Relaxed structures from a DFT study of these cases:
- the reaction Hf(OtBu)4 → Hf(OtBu)3* + OtBu* (Hf(OtBu)4 = tetrakis(tert-butoxo)hafnium) on bare Ru(0001)
- the reaction Hf(OtBu)4 → C16H35HfO4* + H* (by C-H scission; Hf(OtBu)4 = tetrakis(tert-butoxo)hafnium) on bare Ru(0001)
- tetrakis(tert-butoxo)hafnium adsorbed on bare Ru(0001)

They can include metastable forms and reference structures, such as a clean host or a free molecule. Learned potentials proposed many of the starting structures, and made any amorphous part.

A slab (Ru100), relaxed in r2SCAN+rVV10 with the first 50 atoms held:
100
Lattice="13.485 0 0 -6.7425 11.6784 0 0 0 30" pbc="T T F"
Ru 0 1.557 6
Ru 2.697 1.557 6
Ru 5.394 1.557 6
Ru 8.091 1.557 6
Ru 10.788 1.557 6
Ru -1.349 3.893 6
Ru 1.348 3.893 6
Ru 4.045 3.893 6
Ru 6.742 3.893 6
Ru 9.439 3.893 6
Ru -2.697 6.229 6
Ru 0 6.229 6
Ru 2.697 6.229 6
Ru 5.394 6.229 6
Ru 8.091 6.229 6
Ru -4.046 8.564 6
Ru -1.349 8.564 6
Ru 1.348 8.564 6
Ru 4.045 8.564 6
Ru 6.742 8.564 6
Ru -5.394 10.9 6
Ru -2.697 10.9 6
Ru 0 10.9 6
Ru 2.697 10.9 6
Ru 5.394 10.9 6
Ru 1.348 0.779 8.126
Ru 4.045 0.779 8.126
Ru 6.742 0.779 8.126
Ru 9.439 0.779 8.126
Ru 12.136 0.779 8.126
Ru 0 3.114 8.126
Ru 2.697 3.114 8.126
Ru 5.394 3.114 8.126
Ru 8.091 3.114 8.126
Ru 10.788 3.114 8.126
Ru -1.349 5.45 8.126
Ru 1.348 5.45 8.126
Ru 4.045 5.45 8.126
Ru 6.742 5.45 8.126
Ru 9.439 5.45 8.126
Ru -2.697 7.786 8.126
Ru 0 7.786 8.126
Ru 2.697 7.786 8.126
Ru 5.394 7.786 8.126
Ru 8.091 7.786 8.126
Ru -4.046 10.121 8.126
Ru -1.349 10.121 8.126
Ru 1.348 10.121 8.126
Ru 4.045 10.121 8.126
Ru 6.742 10.121 8.126
Ru -0.001 1.558 10.253
Ru 2.696 1.557 10.253
Ru 5.394 1.557 10.253
Ru 8.09 1.557 10.253
Ru 10.787 1.558 10.253
Ru -1.349 3.893 10.253
Ru 1.348 3.893 10.253
Ru 4.045 3.893 10.253
Ru 6.742 3.893 10.253
Ru 9.439 3.893 10.253
Ru -2.697 6.229 10.253
Ru 0 6.228 10.253
Ru 2.697 6.229 10.252
Ru 5.394 6.229 10.253
Ru 8.09 6.229 10.252
Ru -4.046 8.565 10.253
Ru -1.349 8.564 10.253
Ru 1.348 8.564 10.253
Ru 4.045 8.564 10.253
Ru 6.742 8.564 10.253
Ru -5.395 10.9 10.253
Ru -2.697 10.9 10.253
Ru 0 10.9 10.253
Ru 2.697 10.9 10.253
Ru 5.394 10.9 10.253
Ru 1.347 0.779 12.303
Ru 4.045 0.779 12.303
Ru 6.742 0.778 12.303
Ru 9.438 0.778 12.303
Ru 12.135 0.779 12.304
Ru -0.002 3.115 12.303
Ru 2.696 3.115 12.303
Ru 5.394 3.115 12.303
Ru 8.09 3.115 12.303
Ru 10.788 3.116 12.303
Ru -1.35 5.45 12.303
Ru 6.741 5.449 12.303
Ru 1.348 5.451 12.303
Ru 4.045 5.45 12.304
Ru 9.439 5.45 12.303
Ru -2.699 7.786 12.303
Ru 0 7.786 12.303
Ru 2.696 7.786 12.303
Ru 5.393 7.786 12.303
Ru 8.091 7.787 12.303
Ru -4.047 10.122 12.303
Ru -1.35 10.122 12.303
Ru 1.348 10.122 12.304
Ru 4.044 10.122 12.303
Ru 6.742 10.122 12.303

A slab (C16H36HfO4Ru100), relaxed in r2SCAN+rVV10 with the first 50 atoms held:
157
Lattice="13.485 0 0 -6.7425 11.6784 0 0 0 30" pbc="T T F"
Ru 0 1.557 6
Ru 2.697 1.557 6
Ru 5.394 1.557 6
Ru 8.091 1.557 6
Ru 10.788 1.557 6
Ru -1.348 3.893 6
Ru 1.348 3.893 6
Ru 4.045 3.893 6
Ru 6.742 3.893 6
Ru 9.44 3.893 6
Ru -2.697 6.228 6
Ru 0 6.228 6
Ru 2.697 6.228 6
Ru 5.394 6.228 6
Ru 8.091 6.228 6
Ru -4.045 8.564 6
Ru -1.348 8.564 6
Ru 1.348 8.564 6
Ru 4.045 8.564 6
Ru 6.742 8.564 6
Ru -5.394 10.9 6
Ru -2.697 10.9 6
Ru 0 10.9 6
Ru 2.697 10.9 6
Ru 5.394 10.9 6
Ru 1.348 0.779 8.126
Ru 4.045 0.779 8.126
Ru 6.742 0.779 8.126
Ru 9.44 0.779 8.126
Ru 12.136 0.779 8.126
Ru 0 3.114 8.126
Ru 2.697 3.114 8.126
Ru 5.394 3.114 8.126
Ru 8.091 3.114 8.126
Ru 10.788 3.114 8.126
Ru -1.348 5.45 8.126
Ru 1.348 5.45 8.126
Ru 4.045 5.45 8.126
Ru 6.742 5.45 8.126
Ru 9.44 5.45 8.126
Ru -2.697 7.786 8.126
Ru 0 7.786 8.126
Ru 2.697 7.786 8.126
Ru 5.394 7.786 8.126
Ru 8.091 7.786 8.126
Ru -4.045 10.121 8.126
Ru -1.348 10.121 8.126
Ru 1.348 10.121 8.126
Ru 4.045 10.121 8.126
Ru 6.742 10.121 8.126
Ru 0.003 1.553 10.245
Ru -1.354 3.893 10.245
Ru 1.351 3.898 10.245
Ru 6.741 3.893 10.247
Ru -4.045 8.564 10.246
Ru 4.046 8.565 10.247
Ru 2.693 1.558 10.255
Ru 5.392 1.559 10.252
Ru 8.089 1.558 10.258
Ru 10.789 1.561 10.255
Ru 4.048 3.89 10.254
Ru 9.439 3.89 10.257
Ru -2.696 6.232 10.255
Ru 0.002 6.226 10.255
Ru 2.694 6.231 10.255
Ru 5.395 6.229 10.265
Ru 8.089 6.23 10.263
Ru -1.349 8.563 10.253
Ru 1.35 8.565 10.257
Ru 6.741 8.562 10.264
Ru -5.391 10.901 10.256
Ru -2.699 10.898 10.257
Ru 0 10.9 10.255
Ru 2.698 10.901 10.252
Ru 5.39 10.899 10.255
Ru 1.354 0.804 12.294
Ru 4.05 0.788 12.303
Ru 6.735 0.771 12.301
Ru 9.444 0.769 12.302
Ru 12.124 0.797 12.297
Ru 0 3.114 12.303
Ru 2.688 3.097 12.297
Ru 5.387 3.099 12.296
Ru 8.079 3.101 12.32
Ru 10.808 3.097 12.294
Ru 1.323 5.443 12.294
Ru 4.048 5.442 12.325
Ru -1.328 5.452 12.297
Ru 6.731 5.465 12.298
Ru 9.446 5.46 12.326
Ru -2.682 7.791 12.296
Ru -0.012 7.787 12.303
Ru 2.689 7.802 12.317
Ru 5.408 7.785 12.297
Ru 8.081 7.771 12.297
Ru -4.029 10.119 12.318
Ru -1.341 10.12 12.301
Ru 1.344 10.131 12.301
Ru 4.032 10.134 12.296
Ru 6.732 10.124 12.327
H 4.319 5.622 14.433
H 9.098 5.652 14.406
H 6.725 9.717 14.403
H 7.649 3.576 14.544
H 3.343 7.945 14.594
H -4.253 9.465 14.589
H 10.514 4.663 14.974
H 2.73 4.946 14.986
H 6.877 11.433 14.983
H 8.987 2.585 15.219
C 3.703 5.32 15.312
C 9.672 5.283 15.289
H 1.792 7.346 15.26
C 6.743 10.394 15.29
H -4.052 11.108 15.272
C 8.176 3.273 15.47
C 2.808 7.658 15.518
C -4.262 10.065 15.518
H 4.255 4.512 15.798
H -3.434 6.181 15.784
H 5.764 10.282 15.764
H 7.44 2.749 16.085
H 2.759 8.553 16.142
H -3.459 9.678 16.149
C 8.691 4.521 16.174
C 3.577 6.543 16.214
C -5.616 9.909 16.198
O 7.594 5.366 16.445
O 4.877 7.01 16.505
O 7.659 8.539 16.466
Hf 6.718 6.968 17.067
H 1.264 0.066 17.348
H 10.216 3.484 17.321
H 1.875 5.798 17.338
C 9.364 4.145 17.493
C 2.889 6.157 17.523
C -5.642 10.679 17.517
H 9.716 5.045 18.002
H 3.455 5.367 18.022
H 6.876 10.547 18.008
H 8.649 3.637 18.143
H 2.842 7.022 18.186
H -4.862 10.303 18.182
O 6.754 6.954 18.977
C 6.74 6.951 20.389
H 7.055 4.817 20.483
H 8.545 5.773 20.51
H 4.815 5.976 20.477
H 4.733 7.745 20.466
H 8.43 8.289 20.506
H 6.859 9.105 20.495
C 7.515 5.729 20.869
C 5.287 6.887 20.85
C 7.403 8.237 20.872
H 5.223 6.89 21.94
H 7.529 5.678 21.959
H 7.42 8.282 21.962

A slab (C16H36HfO4Ru100), relaxed in r2SCAN+rVV10 with the first 50 atoms held:
157
Lattice="13.485 0 0 -6.7425 11.6784 0 0 0 30" pbc="T T F"
Ru 0 1.557 6
Ru 2.697 1.557 6
Ru 5.394 1.557 6
Ru 8.091 1.557 6
Ru 10.788 1.557 6
Ru -1.348 3.893 6
Ru 1.348 3.893 6
Ru 4.045 3.893 6
Ru 6.742 3.893 6
Ru 9.44 3.893 6
Ru -2.697 6.228 6
Ru 0 6.228 6
Ru 2.697 6.228 6
Ru 5.394 6.228 6
Ru 8.091 6.228 6
Ru -4.045 8.564 6
Ru -1.348 8.564 6
Ru 1.348 8.564 6
Ru 4.045 8.564 6
Ru 6.742 8.564 6
Ru -5.394 10.9 6
Ru -2.697 10.9 6
Ru 0 10.9 6
Ru 2.697 10.9 6
Ru 5.394 10.9 6
Ru 1.348 0.779 8.126
Ru 4.045 0.779 8.126
Ru 6.742 0.779 8.126
Ru 9.44 0.779 8.126
Ru 12.136 0.779 8.126
Ru 0 3.114 8.126
Ru 2.697 3.114 8.126
Ru 5.394 3.114 8.126
Ru 8.091 3.114 8.126
Ru 10.788 3.114 8.126
Ru -1.348 5.45 8.126
Ru 1.348 5.45 8.126
Ru 4.045 5.45 8.126
Ru 6.742 5.45 8.126
Ru 9.44 5.45 8.126
Ru -2.697 7.786 8.126
Ru 0 7.786 8.126
Ru 2.697 7.786 8.126
Ru 5.394 7.786 8.126
Ru 8.091 7.786 8.126
Ru -4.045 10.121 8.126
Ru -1.348 10.121 8.126
Ru 1.348 10.121 8.126
Ru 4.045 10.121 8.126
Ru 6.742 10.121 8.126
Ru 8.091 1.561 10.248
Ru -1.353 3.899 10.225
Ru 4.052 3.901 10.224
Ru 6.751 3.891 10.245
Ru 9.43 3.892 10.245
Ru 2.696 10.899 10.25
Ru 0.008 1.554 10.253
Ru 2.687 1.553 10.251
Ru 5.394 1.555 10.255
Ru 10.788 1.555 10.26
Ru 1.346 3.893 10.251
Ru -2.699 6.232 10.25
Ru 0.007 6.22 10.266
Ru 2.689 6.219 10.269
Ru 5.393 6.233 10.25
Ru 8.091 6.231 10.257
Ru -4.045 8.565 10.258
Ru -1.348 8.565 10.252
Ru 1.348 8.565 10.259
Ru 4.046 8.566 10.255
Ru 6.74 8.563 10.259
Ru -5.395 10.908 10.265
Ru -2.692 10.896 10.251
Ru 0.001 10.898 10.252
Ru 5.388 10.897 10.255
Ru 4.078 0.804 12.292
Ru 6.744 0.773 12.303
Ru 9.439 0.77 12.306
Ru 12.104 0.8 12.295
Ru -0.043 3.106 12.274
Ru 2.74 3.105 12.271
Ru 5.395 3.114 12.295
Ru 8.084 3.116 12.301
Ru 10.788 3.113 12.304
Ru -1.371 5.442 12.286
Ru 4.072 5.428 12.289
Ru 6.74 5.453 12.303
Ru 9.436 5.459 12.298
Ru 8.089 7.75 12.299
Ru -2.704 7.777 12.296
Ru -0.031 7.801 12.302
Ru 2.713 7.794 12.319
Ru 5.409 7.783 12.297
Ru -4.022 10.111 12.313
Ru -1.328 10.121 12.299
Ru 1.343 10.147 12.299
Ru 4.031 10.13 12.3
Ru 6.714 10.111 12.31
Ru 1.348 0.814 12.395
Ru 1.346 5.411 12.405
H 2.264 7.915 14.301
H -4.286 9.912 14.308
H -0.11 7.457 14.449
H 6.953 9.996 14.35
O 1.385 0.921 14.547
H 10.833 3.381 14.647
O 1.399 5.196 14.564
Hf 1.383 3.054 14.859
H 5.07 4.24 14.934
H 3.48 6.704 14.925
H 5.003 1.676 15.01
H -3.219 11.217 14.984
C 2.562 7.248 15.149
C -4.104 10.61 15.163
H 5.996 11.254 15.209
C 6.888 10.635 15.261
H -2.104 4.87 15.429
C -5.335 11.469 15.437
H 11.368 1.197 15.495
C 1.418 6.3 15.492
C 0.091 7.039 15.453
C 10.984 3.873 15.62
H -0.738 6.373 15.693
O -0.262 3.048 15.869
O 2.966 3.035 15.95
C 5.041 4.24 16.029
H 2.758 7.952 15.963
H -3.902 9.923 15.99
C 4.989 1.752 16.103
H 10.002 3.964 16.091
H 0.091 7.884 16.146
H 6.777 9.908 16.07
H 6.07 4.219 16.394
H 4.58 5.172 16.359
H 4.501 0.865 16.51
C 11.404 1.604 16.509
H 6.025 1.761 16.451
C -1.551 3.035 16.465
C 4.265 3.025 16.53
C 1.478 0.309 16.875
H 10.389 1.591 16.911
C 1.635 5.758 16.904
H 2.405 0.856 17.032
H 2.62 5.309 16.994
H 0.647 0.985 17.076
H 12.028 0.964 17.134
H 0.889 4.999 17.14
H 1.547 6.568 17.631
H -5.31 11.155 17.578
H -1.162 4.666 17.841
C -1.441 3.611 17.875
C 4.123 3.065 18.051
H 3.556 2.203 18.407
H -0.682 3.068 18.444
H 11.09 3.528 18.399
H 3.605 3.97 18.371
H 5.107 3.048 18.523

A slab (C16H36HfO4Ru100), relaxed in r2SCAN+rVV10 with the first 50 atoms held:
157
Lattice="13.485 0 0 -6.7425 11.6784 0 0 0 30" pbc="T T F"
Ru 0 1.557 6
Ru 2.697 1.557 6
Ru 5.394 1.557 6
Ru 8.091 1.557 6
Ru 10.788 1.557 6
Ru -1.348 3.893 6
Ru 1.348 3.893 6
Ru 4.045 3.893 6
Ru 6.742 3.893 6
Ru 9.44 3.893 6
Ru -2.697 6.228 6
Ru 0 6.228 6
Ru 2.697 6.228 6
Ru 5.394 6.228 6
Ru 8.091 6.228 6
Ru -4.045 8.564 6
Ru -1.348 8.564 6
Ru 1.348 8.564 6
Ru 4.045 8.564 6
Ru 6.742 8.564 6
Ru -5.394 10.9 6
Ru -2.697 10.9 6
Ru 0 10.9 6
Ru 2.697 10.9 6
Ru 5.394 10.9 6
Ru 1.348 0.779 8.126
Ru 4.045 0.779 8.126
Ru 6.742 0.779 8.126
Ru 9.44 0.779 8.126
Ru 12.136 0.779 8.126
Ru 0 3.114 8.126
Ru 2.697 3.114 8.126
Ru 5.394 3.114 8.126
Ru 8.091 3.114 8.126
Ru 10.788 3.114 8.126
Ru -1.348 5.45 8.126
Ru 1.348 5.45 8.126
Ru 4.045 5.45 8.126
Ru 6.742 5.45 8.126
Ru 9.44 5.45 8.126
Ru -2.697 7.786 8.126
Ru 0 7.786 8.126
Ru 2.697 7.786 8.126
Ru 5.394 7.786 8.126
Ru 8.091 7.786 8.126
Ru -4.045 10.121 8.126
Ru -1.348 10.121 8.126
Ru 1.348 10.121 8.126
Ru 4.045 10.121 8.126
Ru 6.742 10.121 8.126
Ru 8.091 1.557 10.243
Ru -1.349 8.565 10.244
Ru 4.045 8.564 10.243
Ru -0.001 1.558 10.252
Ru 2.697 1.558 10.253
Ru 5.392 1.555 10.259
Ru 10.789 1.555 10.257
Ru -1.349 3.893 10.255
Ru 1.349 3.892 10.253
Ru 4.045 3.893 10.255
Ru 6.744 3.891 10.253
Ru 9.438 3.892 10.255
Ru -2.697 6.232 10.252
Ru 0.003 6.228 10.26
Ru 2.693 6.229 10.259
Ru 5.394 6.232 10.253
Ru 8.091 6.228 10.261
Ru -4.043 8.564 10.255
Ru 1.349 8.562 10.254
Ru 6.739 8.565 10.253
Ru -5.394 10.899 10.253
Ru -2.697 10.903 10.259
Ru -0.002 10.901 10.253
Ru 2.697 10.902 10.253
Ru 5.394 10.903 10.258
Ru 1.345 0.806 12.304
Ru 4.051 0.776 12.296
Ru 6.751 0.769 12.3
Ru 9.428 0.766 12.3
Ru 12.134 0.768 12.295
Ru 0.027 3.102 12.303
Ru 2.671 3.094 12.303
Ru 5.406 3.102 12.316
Ru 8.087 3.114 12.297
Ru 10.776 3.106 12.321
Ru -1.345 5.467 12.318
Ru 1.342 5.458 12.295
Ru 4.044 5.465 12.323
Ru 6.766 5.463 12.296
Ru 9.417 5.465 12.297
Ru -2.697 7.787 12.298
Ru 0.003 7.799 12.302
Ru 2.69 7.802 12.3
Ru 5.396 7.793 12.297
Ru 8.088 7.766 12.3
Ru -4.037 10.116 12.321
Ru -1.336 10.119 12.301
Ru 1.347 10.122 12.302
Ru 4.034 10.119 12.301
Ru 6.728 10.118 12.314
H 11.328 2.857 14.332
H 3.615 5.096 14.307
H 4.933 2.872 14.435
H -0.947 5.139 14.428
H -4.112 10.701 14.414
H 6.806 10.639 14.525
H 4.974 5.879 15.22
C 10.913 3.076 15.343
H 9.953 3.586 15.259
C 4.026 5.348 15.313
H 6.214 3.676 15.408
C -1.374 5.281 15.443
H -2.323 5.815 15.369
H -4.068 9.176 15.367
C -4.09 10.264 15.435
C 5.253 3.162 15.458
H 6.872 9.151 15.513
C 6.886 10.241 15.554
H 10.772 2.099 15.811
H 3.28 6.001 15.77
H -3.165 10.622 15.891
H 5.368 2.224 16.005
O -0.291 3.236 15.996
O 2.934 3.338 15.961
H -0.65 5.893 15.986
O 1.411 0.506 16.087
C -1.528 3.906 16.081
C 4.159 4.029 16.066
H 6.005 10.599 16.092
C -5.317 10.776 16.18
Hf 1.355 2.379 16.543
C 4.455 4.303 17.539
C -1.921 4.048 17.551
H 10.621 4.587 17.653
H 5.396 4.845 17.655
C -5.24 10.376 17.652
H -5.246 9.289 17.759
H 11.454 3.06 18.002
H 3.652 4.902 17.972
H 4.522 3.361 18.087
H -1.145 4.594 18.09
H -4.324 10.768 18.098
H -6.096 10.785 18.194
O 1.375 2.463 18.445
C 1.36 2.495 19.86
H 0.634 4.528 19.899
H 2.473 0.653 20.036
H -0.038 0.853 19.974
H 3.481 2.109 19.985
H -0.797 2.455 19.965
H 2.4 4.386 19.954
C 0.05 1.878 20.34
C 1.465 3.949 20.307
C 2.551 1.689 20.369
H 0.004 1.864 21.43
H 1.436 4.023 21.396
H 2.59 1.701 21.46

A slab (C16H36HfO4Ru100), relaxed in r2SCAN+rVV10 with the first 50 atoms held:
157
Lattice="13.485 0 0 -6.7425 11.6784 0 0 0 30" pbc="T T F"
Ru 0 1.557 6
Ru 2.697 1.557 6
Ru 5.394 1.557 6
Ru 8.091 1.557 6
Ru 10.788 1.557 6
Ru -1.348 3.893 6
Ru 1.348 3.893 6
Ru 4.045 3.893 6
Ru 6.742 3.893 6
Ru 9.44 3.893 6
Ru -2.697 6.228 6
Ru 0 6.228 6
Ru 2.697 6.228 6
Ru 5.394 6.228 6
Ru 8.091 6.228 6
Ru -4.045 8.564 6
Ru -1.348 8.564 6
Ru 1.348 8.564 6
Ru 4.045 8.564 6
Ru 6.742 8.564 6
Ru -5.394 10.9 6
Ru -2.697 10.9 6
Ru 0 10.9 6
Ru 2.697 10.9 6
Ru 5.394 10.9 6
Ru 1.348 0.779 8.126
Ru 4.045 0.779 8.126
Ru 6.742 0.779 8.126
Ru 9.44 0.779 8.126
Ru 12.136 0.779 8.126
Ru 0 3.114 8.126
Ru 2.697 3.114 8.126
Ru 5.394 3.114 8.126
Ru 8.091 3.114 8.126
Ru 10.788 3.114 8.126
Ru -1.348 5.45 8.126
Ru 1.348 5.45 8.126
Ru 4.045 5.45 8.126
Ru 6.742 5.45 8.126
Ru 9.44 5.45 8.126
Ru -2.697 7.786 8.126
Ru 0 7.786 8.126
Ru 2.697 7.786 8.126
Ru 5.394 7.786 8.126
Ru 8.091 7.786 8.126
Ru -4.045 10.121 8.126
Ru -1.348 10.121 8.126
Ru 1.348 10.121 8.126
Ru 4.045 10.121 8.126
Ru 6.742 10.121 8.126
Ru 9.439 3.897 10.249
Ru -2.706 6.228 10.245
Ru -0.007 6.236 10.225
Ru 2.697 6.228 10.249
Ru 5.4 6.236 10.226
Ru 8.099 6.228 10.245
Ru -0.006 1.553 10.254
Ru 2.697 1.567 10.265
Ru 5.4 1.553 10.253
Ru 8.092 1.554 10.251
Ru 10.787 1.555 10.25
Ru -1.349 3.891 10.255
Ru 1.356 3.89 10.252
Ru 4.037 3.89 10.251
Ru 6.743 3.89 10.254
Ru -4.046 8.567 10.256
Ru -1.35 8.569 10.252
Ru 1.355 8.555 10.265
Ru 4.039 8.554 10.266
Ru 6.743 8.568 10.252
Ru -5.396 10.9 10.26
Ru -2.696 10.9 10.26
Ru -0.002 10.902 10.253
Ru 2.696 10.901 10.261
Ru 5.395 10.902 10.253
Ru 1.323 0.77 12.313
Ru 4.071 0.769 12.31
Ru 6.757 0.786 12.299
Ru 9.44 0.808 12.299
Ru 12.12 0.786 12.298
Ru -0.034 3.141 12.294
Ru 5.428 3.14 12.292
Ru 8.091 3.108 12.303
Ru 10.786 3.108 12.304
Ru 1.301 5.444 12.273
Ru 4.092 5.444 12.273
Ru -1.349 5.454 12.296
Ru 6.742 5.451 12.296
Ru 9.438 5.454 12.302
Ru -2.695 7.787 12.304
Ru -0.029 7.765 12.289
Ru 5.421 7.764 12.291
Ru 8.087 7.788 12.304
Ru -4.046 10.086 12.299
Ru -1.363 10.117 12.296
Ru 1.321 10.131 12.311
Ru 4.072 10.13 12.312
Ru 6.757 10.118 12.296
Ru 2.697 3.157 12.391
Ru 2.696 7.747 12.394
H 1.603 0.62 14.329
H 3.838 0.639 14.33
H 1.559 10.237 14.34
H 3.796 10.237 14.335
O 2.697 3.295 14.543
O 2.689 7.574 14.538
Hf 2.691 5.431 14.869
H 6.369 4.169 15.037
H -0.985 6.68 15.03
H 0.546 8.918 15.048
H 0.574 1.914 15.068
H 4.843 1.955 15.056
H -0.964 4.101 15.068
H 6.353 6.751 15.057
H 4.816 8.947 15.084
C 1.466 1.304 15.201
C 3.965 1.328 15.2
C 1.424 9.542 15.203
C 3.924 9.559 15.211
C 2.707 2.16 15.429
C 2.68 8.705 15.431
H 1.302 0.609 16.03
H 4.147 0.639 16.029
O 1.116 5.424 15.964
O 4.27 5.441 15.959
H 1.239 10.221 16.039
H 4.082 10.254 16.041
C 6.312 4.199 16.131
C -0.932 6.657 16.125
C -0.912 4.16 16.16
C 6.302 6.696 16.15
H -0.408 3.268 16.536
H 5.817 3.292 16.482
H -1.934 4.167 16.546
H 7.332 4.207 16.522
H -1.953 6.645 16.512
H 7.324 6.687 16.536
H -0.444 7.569 16.471
H 5.804 7.593 16.522
C -0.166 5.421 16.582
C 5.55 5.441 16.579
C 2.702 2.672 16.869
C 2.68 8.186 16.869
H 3.577 3.296 17.048
H 1.803 7.566 17.045
H 1.813 3.272 17.053
H 3.568 7.582 17.051
H 2.716 1.834 17.568
H 2.67 9.021 17.571
C 0.025 5.445 18.098
C 5.358 5.427 18.095
H 4.819 4.532 18.407
H 0.592 4.573 18.429
H 0.563 6.343 18.405
H 4.79 6.3 18.42
H -0.944 5.437 18.601
H 6.326 5.439 18.6

A slab (C16H36HfO4Ru100), relaxed in r2SCAN+rVV10 with the first 50 atoms held:
157
Lattice="13.485 0 0 -6.7425 11.6784 0 0 0 30" pbc="T T F"
Ru 0 1.557 6
Ru 2.697 1.557 6
Ru 5.394 1.557 6
Ru 8.091 1.557 6
Ru 10.788 1.557 6
Ru -1.348 3.893 6
Ru 1.348 3.893 6
Ru 4.045 3.893 6
Ru 6.742 3.893 6
Ru 9.44 3.893 6
Ru -2.697 6.228 6
Ru 0 6.228 6
Ru 2.697 6.228 6
Ru 5.394 6.228 6
Ru 8.091 6.228 6
Ru -4.045 8.564 6
Ru -1.348 8.564 6
Ru 1.348 8.564 6
Ru 4.045 8.564 6
Ru 6.742 8.564 6
Ru -5.394 10.9 6
Ru -2.697 10.9 6
Ru 0 10.9 6
Ru 2.697 10.9 6
Ru 5.394 10.9 6
Ru 1.348 0.779 8.126
Ru 4.045 0.779 8.126
Ru 6.742 0.779 8.126
Ru 9.44 0.779 8.126
Ru 12.136 0.779 8.126
Ru 0 3.114 8.126
Ru 2.697 3.114 8.126
Ru 5.394 3.114 8.126
Ru 8.091 3.114 8.126
Ru 10.788 3.114 8.126
Ru -1.348 5.45 8.126
Ru 1.348 5.45 8.126
Ru 4.045 5.45 8.126
Ru 6.742 5.45 8.126
Ru 9.44 5.45 8.126
Ru -2.697 7.786 8.126
Ru 0 7.786 8.126
Ru 2.697 7.786 8.126
Ru 5.394 7.786 8.126
Ru 8.091 7.786 8.126
Ru -4.045 10.121 8.126
Ru -1.348 10.121 8.126
Ru 1.348 10.121 8.126
Ru 4.045 10.121 8.126
Ru 6.742 10.121 8.126
Ru 0 1.557 10.243
Ru 5.393 1.557 10.243
Ru 2.697 6.228 10.243
Ru 2.697 1.556 10.254
Ru 8.088 1.557 10.253
Ru 10.79 1.557 10.254
Ru -1.349 3.896 10.258
Ru 1.346 3.894 10.252
Ru 4.046 3.895 10.253
Ru 6.742 3.896 10.258
Ru 9.439 3.891 10.253
Ru -2.697 6.229 10.252
Ru -0.002 6.227 10.26
Ru 5.395 6.226 10.259
Ru 8.09 6.229 10.252
Ru -4.046 8.563 10.251
Ru -1.348 8.564 10.256
Ru 1.349 8.562 10.254
Ru 4.044 8.563 10.254
Ru 6.742 8.563 10.255
Ru -5.39 10.9 10.259
Ru -2.701 10.9 10.259
Ru -0.001 10.903 10.254
Ru 2.696 10.9 10.263
Ru 5.393 10.903 10.253
Ru 1.352 0.794 12.3
Ru 4.039 0.795 12.3
Ru 6.744 0.784 12.298
Ru 9.438 0.757 12.3
Ru 12.134 0.783 12.298
Ru 0.011 3.112 12.301
Ru 2.696 3.116 12.302
Ru 5.381 3.112 12.301
Ru 8.077 3.11 12.315
Ru 10.798 3.11 12.317
Ru -1.344 5.445 12.295
Ru 1.357 5.441 12.301
Ru 4.034 5.438 12.301
Ru 6.738 5.441 12.295
Ru 9.438 5.475 12.304
Ru -2.724 7.768 12.3
Ru 0.012 7.775 12.319
Ru 2.694 7.785 12.297
Ru 5.381 7.776 12.322
Ru 8.121 7.771 12.301
Ru -4.049 10.129 12.293
Ru -1.353 10.136 12.323
Ru 1.37 10.134 12.298
Ru 4.02 10.136 12.296
Ru 6.746 10.139 12.318
H 5.935 7.578 14.334
H -1.862 9.775 14.341
H 10.714 3.6 14.435
H -0.496 7.581 14.42
H 7.247 9.811 14.379
H 8.154 3.603 14.475
H 4.587 8.384 15.235
H -0.519 10.588 15.245
C 5.526 7.839 15.337
C -1.446 10.021 15.345
H 5.879 10.567 15.287
C -0.149 7.871 15.434
H 0.794 8.414 15.358
C 6.806 10 15.383
H 8.185 2.127 15.488
H 10.741 2.134 15.469
C 8.2 3.218 15.512
C 10.711 3.225 15.478
H 5.346 6.881 15.83
H -2.205 10.642 15.826
H -1.865 3.616 15.94
H -5.935 10.601 15.912
H 7.303 3.588 16.013
O 9.457 5.172 16.018
H 0.01 6.932 15.97
O 7.81 7.932 15.989
O -2.454 7.976 16.016
C 6.599 8.648 16.055
C -1.248 8.702 16.083
C 9.463 3.768 16.162
Hf -4.055 7.032 16.541
C 6.213 8.844 17.52
C -0.911 8.971 17.549
H 5.285 9.412 17.607
H 0.023 9.529 17.64
C 9.488 3.422 17.65
H 9.486 2.342 17.801
H 6.076 7.874 18.001
H 7.005 9.385 18.043
H -1.711 9.551 18.013
H 8.613 3.847 18.146
H 10.386 3.837 18.112
H -0.807 8.026 18.086
O 9.414 7.042 18.446
C -4.066 7.085 19.861
H -3.063 8.996 19.922
H -4.832 9.103 19.897
H -2.913 5.267 20.036
H 8.055 5.416 20.015
H -1.937 6.744 19.957
H 7.265 7.002 19.986
C -3.983 8.544 20.296
C -2.853 6.307 20.359
C 8.126 6.448 20.362
H -2.799 6.329 21.449
H -3.994 8.627 21.384
H 8.091 6.45 21.453
